Relaxed structures: I4/mmm In(110) on Cmcm ZrGe2(001)

10 cells of In(110) on 4 of ZrGe2(001), with [1-1-3] along [100]; the film is strained by +2.5% and +1.9% in the plane and −3.6% along its normal. The learned potential PET-MAD placed the film on the substrate, for up to three pairs of terminations. DFT then relaxed up to 6 Å on each side of the interface, with the rest of the substrate held and the rest of the film rigid, and the same atoms of each slab alone.

The interface (Ge56In50Zr28), relaxed in r2SCAN+rVV10:
134
Lattice="-7.62 0 0 0 -15.1309 0 0 0 35.84" pbc="T T F"
Ge -7.614 -8.095 6.515
Ge -3.804 -8.095 6.515
Ge -5.709 -0.529 6.515
Ge -1.899 -0.529 6.515
Ge -5.708 -11.398 6.668
Ge -1.898 -11.398 6.668
Ge -7.612 -3.833 6.668
Ge -3.803 -3.833 6.668
Zr -7.619 -13.58 6.791
Zr -3.809 -13.58 6.791
Zr -5.714 -6.014 6.791
Zr -1.904 -6.014 6.791
Ge -7.615 -11.332 8.439
Ge -3.805 -11.332 8.439
Ge -5.71 -3.766 8.439
Ge -1.901 -3.766 8.439
Zr -5.713 -9.134 8.464
Zr -1.903 -9.134 8.464
Zr -7.618 -1.569 8.464
Zr -3.808 -1.569 8.464
Ge -5.715 -14.273 8.609
Ge -1.905 -14.273 8.609
Ge -3.81 -6.707 8.609
Ge 0 -6.707 8.609
Ge -5.712 -11.328 10.418
Ge -1.902 -11.328 10.418
Ge -7.619 -8.47 10.423
Ge -3.809 -8.47 10.423
Ge -7.617 -3.763 10.418
Ge -3.807 -3.763 10.418
Ge -5.714 -0.905 10.423
Ge -1.904 -0.905 10.423
Zr -3.811 -13.499 10.469
Zr 0 -13.499 10.469
Zr -5.715 -5.934 10.469
Zr -1.905 -5.934 10.469
Ge -5.715 -14.257 12.307
Ge -1.905 -14.257 12.307
Ge -3.81 -11.343 12.307
Ge 0 -11.343 12.307
Zr -5.715 -9.165 12.307
Zr -1.905 -9.165 12.307
Ge -3.81 -6.692 12.307
Ge 0 -6.692 12.307
Ge -5.715 -3.778 12.307
Ge -1.905 -3.778 12.307
Zr -3.81 -1.599 12.307
Zr 0 -1.599 12.307
Zr -3.807 -13.519 14.167
Zr 0 -13.518 14.167
Ge -5.718 -11.33 14.228
Ge -1.906 -11.327 14.234
Ge -0.004 -8.458 14.219
Ge -3.811 -8.448 14.224
Zr -5.713 -5.961 14.163
Zr -1.905 -5.962 14.158
Ge -7.615 -3.766 14.207
Ge -3.803 -3.765 14.204
Ge -5.708 -0.893 14.197
Ge -1.903 -0.901 14.192
Ge -5.707 -14.285 16.011
Ge -1.908 -14.307 16.019
Ge -0.014 -6.662 16.025
Ge -3.791 -6.648 16.04
Ge -3.836 -11.339 16.147
Ge -0.009 -11.332 16.149
Zr -1.913 -9.149 16.147
Ge -1.897 -3.759 16.075
Ge -5.705 -3.745 16.059
Zr -7.612 -1.583 16.096
Zr -3.793 -1.588 16.105
Zr -5.719 -9.154 16.156
Zr -3.796 -13.651 17.827
Zr -7.61 -13.639 17.793
Zr -5.724 -5.941 17.81
Zr -1.889 -5.96 17.884
Ge -7.607 -3.838 17.909
Ge -3.796 -3.836 17.919
Ge -5.727 -11.512 18.037
Ge -1.934 -11.51 17.989
Ge -7.586 -8.155 18.07
Ge -3.855 -8.145 18.112
Ge -5.673 -0.654 18.128
Ge -1.83 -0.675 18.131
In -1.916 -9.282 19.682
In -5.725 -2.986 19.841
In -5.731 -9.354 19.888
In -1.829 -3.185 19.919
In -0.281 -12.024 20.315
In -3.991 -6.052 20.263
In -7.215 -15.035 20.419
In -4.032 -12.199 20.447
In -7.391 -6.269 20.372
In -3.515 -0.21 20.392
In -0.352 -8.722 22.332
In -3.91 -2.897 22.319
In -3.358 -9.951 22.382
In -1.168 -1.347 22.394
In -2.027 -5.723 22.484
In -6.941 -3.983 22.544
In -1.977 -13.262 22.662
In -6.265 -11.59 22.668
In -5.099 -7.301 22.731
In -5.302 -14.786 22.754
In -7.372 -13.971 24.889
In -4.324 -12.458 24.889
In -1.276 -10.945 24.889
In -5.848 -9.432 24.889
In -2.8 -7.919 24.889
In -7.372 -6.406 24.889
In -4.324 -4.893 24.889
In -1.276 -3.379 24.889
In -5.848 -1.866 24.889
In -2.8 -0.353 24.889
In -5.085 -14.735 27.141
In -2.038 -13.222 27.141
In -6.609 -11.709 27.141
In -3.562 -10.196 27.141
In -0.513 -8.682 27.141
In -5.085 -7.169 27.141
In -2.038 -5.656 27.141
In -6.609 -4.143 27.141
In -3.562 -2.63 27.141
In -0.513 -1.117 27.141
In -7.371 -13.973 29.414
In -4.324 -12.46 29.414
In -1.275 -10.947 29.414
In -5.848 -9.434 29.414
In -2.8 -7.921 29.414
In -7.371 -6.407 29.414
In -4.324 -4.894 29.414
In -1.275 -3.381 29.414
In -5.848 -1.868 29.414
In -2.8 -0.355 29.414

The strained slab of I4/mmm In(110) alone (In50), relaxed in r2SCAN+rVV10:
50
Lattice="-7.62 0 0 0 -15.1309 0 0 0 22.4" pbc="T T F"
In -7.386 -14.019 6.675
In -4.338 -12.505 6.675
In -1.29 -10.992 6.675
In -5.862 -9.479 6.675
In -2.814 -7.966 6.675
In -7.386 -6.453 6.675
In -4.338 -4.94 6.675
In -1.29 -3.427 6.675
In -5.862 -1.914 6.675
In -2.814 -0.401 6.675
In -5.1 -14.779 8.948
In -2.052 -13.266 8.948
In -6.624 -11.752 8.948
In -3.576 -10.239 8.948
In -0.528 -8.726 8.948
In -5.1 -7.213 8.948
In -2.052 -5.7 8.948
In -6.624 -4.187 8.948
In -3.576 -2.674 8.948
In -0.528 -1.161 8.948
In -7.386 -14.02 11.2
In -4.338 -12.507 11.2
In -1.29 -10.994 11.2
In -5.862 -9.481 11.2
In -2.814 -7.968 11.2
In -7.386 -6.454 11.2
In -4.338 -4.941 11.2
In -1.29 -3.428 11.2
In -5.862 -1.915 11.2
In -2.814 -0.402 11.2
In -5.099 -14.784 13.452
In -2.051 -13.271 13.452
In -6.623 -11.757 13.452
In -3.575 -10.244 13.452
In -0.527 -8.731 13.452
In -5.099 -7.218 13.452
In -2.051 -5.705 13.452
In -6.623 -4.192 13.452
In -3.575 -2.679 13.452
In -0.527 -1.166 13.452
In -7.385 -14.022 15.725
In -4.337 -12.509 15.725
In -1.289 -10.995 15.725
In -5.861 -9.482 15.725
In -2.813 -7.969 15.725
In -7.385 -6.456 15.725
In -4.337 -4.943 15.725
In -1.289 -3.43 15.725
In -5.861 -1.917 15.725
In -2.813 -0.404 15.725
